Relaxed surfaces of CrTe (P63/mmc)

Miller indices refer to the conventional cell with roughly a = 4.1 Å, c = 6.3 Å. A slab's termination, or an adsorbate's site, needn't be the most stable one. Unless it was free, the lattice is the bulk crystal's, which may come from another functional.

A (10-10) slab (6 Cr and 6 Te atoms, net moment 24 μB), relaxed in r2SCAN:
12
Lattice="4.1274 0 0 0 6.439 0 0 0 23.8118" pbc="T T F"
Te 0 4.829 7.141
Cr 2.064 3.309 8.369
Cr 2.064 6.35 8.369
Te 0 1.61 9.398
Te 2.064 4.829 10.798
Cr 0 0 11.906
Cr 0 3.22 11.906
Te 2.064 1.61 13.014
Te 0 4.829 14.413
Cr 2.064 0.089 15.443
Cr 2.064 3.13 15.443
Te 0 1.61 16.67

A (10-12) slab (10 Cr and 10 Te atoms, net moment 40 μB), relaxed in r2SCAN:
20
Lattice="4.1274 0 0 0 9.6212 0 0 0 24.6462" pbc="T T F"
Te 2.064 0.144 7.186
Cr 0 1.989 7.631
Cr 2.064 6.946 7.738
Te 2.064 4.08 7.785
Te 0 7.181 9.573
Cr 0 4.31 9.829
Cr 2.064 9.188 9.92
Te 0 1.482 10.407
Te 2.064 4.5 11.885
Cr 2.064 1.653 12.323
Cr 0 6.464 12.323
Te 2.064 8.428 12.761
Te 0 1.825 14.24
Cr 2.064 3.74 14.726
Cr 0 8.618 14.817
Te 0 5.747 15.074
Cr 2.064 5.982 16.908
Te 2.064 8.848 16.861
Cr 0 1.318 17.016
Te 2.064 3.163 17.46

A (20-23) slab (32 Cr and 32 Te atoms, net moment 128 μB), relaxed in r2SCAN:
64
Lattice="8.2548 0 0 2.0637 16.7581 0 0 0 25.2673" pbc="T T F"
Te 2.064 13.507 7.659
Te 2.064 9.801 7.798
Te 6.191 9.768 7.823
Te 6.191 13.614 7.805
Cr 4.174 11.629 8.011
Cr 8.208 11.63 8.011
Cr 2.063 16.132 8.008
Cr 2.06 7.235 8.835
Cr 6.195 7.218 8.869
Te 2.143 0.581 9.025
Te 6.111 0.583 9.021
Te 2.045 4.481 9.179
Te 6.211 4.469 9.177
Cr 8.256 2.431 9.305
Cr 4.126 2.548 9.261
Cr 4.2 14.365 9.703
Cr 8.183 14.367 9.701
Te 4.122 7.743 10.636
Te 8.26 7.74 10.643
Cr 2.062 9.755 10.617
Cr 6.193 9.735 10.664
Te 4.133 11.699 10.795
Te 8.25 11.699 10.795
Cr 8.263 4.942 11.199
Cr 4.118 4.951 11.194
Te 2.064 14.928 11.643
Te 6.191 14.95 11.707
Cr 2.054 0.225 11.806
Cr 6.201 0.227 11.8
Te 4.126 2.225 12.116
Te 8.256 2.223 12.138
Cr 2.064 12.173 12.627
Cr 6.19 12.194 12.64
Te 6.189 5.386 13.129
Te 2.065 5.385 13.151
Cr 4.137 7.384 13.462
Cr 8.245 7.382 13.467
Te 2.064 9.417 13.56
Te 6.191 9.439 13.625
Cr 2.073 2.658 14.074
Cr 6.183 2.667 14.068
Te 4.122 12.668 14.473
Te 8.26 12.668 14.473
Cr 2.062 14.632 14.603
Te 4.132 16.624 14.631
Te 8.25 16.628 14.625
Cr 6.193 14.613 14.651
Cr 4.055 10.002 15.565
Cr 8.327 10.001 15.566
Cr 2.065 5.061 16.007
Cr 6.19 5.178 15.962
Te 4.146 3.128 16.089
Te 8.235 3.14 16.09
Te 4.048 7.028 16.243
Te 8.335 7.026 16.247
Cr 4.131 0.374 16.432
Cr 8.251 0.391 16.399
Cr 6.191 8.235 17.259
Cr 4.08 12.738 17.256
Cr 8.302 12.738 17.256
Te 2.063 14.599 17.445
Te 2.064 10.753 17.462
Te 6.191 14.566 17.47
Te 6.191 10.86 17.609

A (11-24) slab (18 Cr and 18 Te atoms, net moment 72 μB), relaxed in r2SCAN:
36
Lattice="7.1489 0 0 0 10.4691 0 0 0 24.4342" pbc="T T F"
Te 1.054 1.362 7.135
Te 6.095 6.596 7.135
Cr 0.068 3.958 7.39
Cr 7.081 9.193 7.39
Cr 3.38 2.231 8.444
Te 2.457 4.952 8.369
Cr 3.769 7.466 8.444
Te 4.692 10.187 8.369
Te 5.816 3.291 9.65
Te 1.333 8.526 9.65
Cr 7.115 0.736 9.656
Cr 0.034 5.97 9.656
Cr 3.519 4.34 10.922
Cr 3.63 9.575 10.922
Te 2.352 1.691 11.022
Te 4.797 6.925 11.022
Te 5.991 0.069 12.217
Cr 0 2.686 12.217
Te 1.158 5.303 12.217
Cr 0 7.921 12.217
Te 4.797 3.682 13.412
Te 2.352 8.916 13.412
Cr 3.63 1.032 13.512
Cr 3.519 6.267 13.512
Te 1.333 2.081 14.784
Cr 0.034 4.636 14.778
Te 5.816 7.315 14.784
Cr 7.115 9.871 14.778
Cr 3.769 3.141 15.99
Cr 3.38 8.375 15.99
Te 4.692 0.42 16.065
Te 2.457 5.655 16.065
Cr 7.081 1.414 17.044
Cr 0.068 6.649 17.044
Te 6.095 4.011 17.299
Te 1.054 9.245 17.299

A (20-21) slab (24 Cr and 24 Te atoms, net moment 96 μB), relaxed in r2SCAN:
48
Lattice="8.2548 0 0 2.0637 13.3649 0 0 0 24.6127" pbc="T T F"
Te 2.048 4.957 7.333
Te 6.208 4.965 7.343
Cr 2.067 13.362 7.848
Cr 4.13 3.202 8.112
Cr 8.252 3.153 8.205
Te 6.122 1.343 8.685
Te 2.132 1.35 8.689
Cr 4.115 6.09 8.93
Cr 8.267 6.094 8.935
Te 2.067 10.921 8.894
Te 6.19 11.061 8.926
Cr 4.21 9.319 9.829
Cr 8.175 9.334 9.87
Te 6.192 7.408 10.387
Te 2.063 7.467 10.378
Cr 4.17 12.363 10.448
Cr 8.21 12.373 10.446
Te 4.127 3.969 10.848
Te 8.254 3.989 10.879
Cr 2.05 2.099 11.459
Cr 6.205 2.085 11.452
Te 4.12 0.209 12.086
Te 8.261 0.175 12.055
Cr 6.169 5.218 12.338
Cr 2.086 5.279 12.274
Te 4.135 10.288 12.527
Te 8.248 10.322 12.557
Cr 2.05 8.412 13.16
Cr 6.205 8.398 13.154
Te 8.255 6.508 13.734
Te 4.127 6.528 13.765
Te 6.191 3.03 14.235
Te 2.063 3.089 14.226
Cr 2.109 11.488 14.167
Cr 6.149 11.499 14.165
Cr 8.335 1.163 14.743
Cr 4.045 1.178 14.784
Cr 4.14 4.407 15.683
Cr 8.242 4.403 15.677
Te 4.128 12.801 15.686
Te 8.251 12.941 15.719
Te 6.123 9.147 15.924
Te 2.132 9.154 15.928
Cr 8.258 7.344 16.407
Cr 4.125 7.295 16.5
Cr 8.251 10.5 16.765
Te 2.047 5.532 17.27
Te 6.207 5.54 17.28
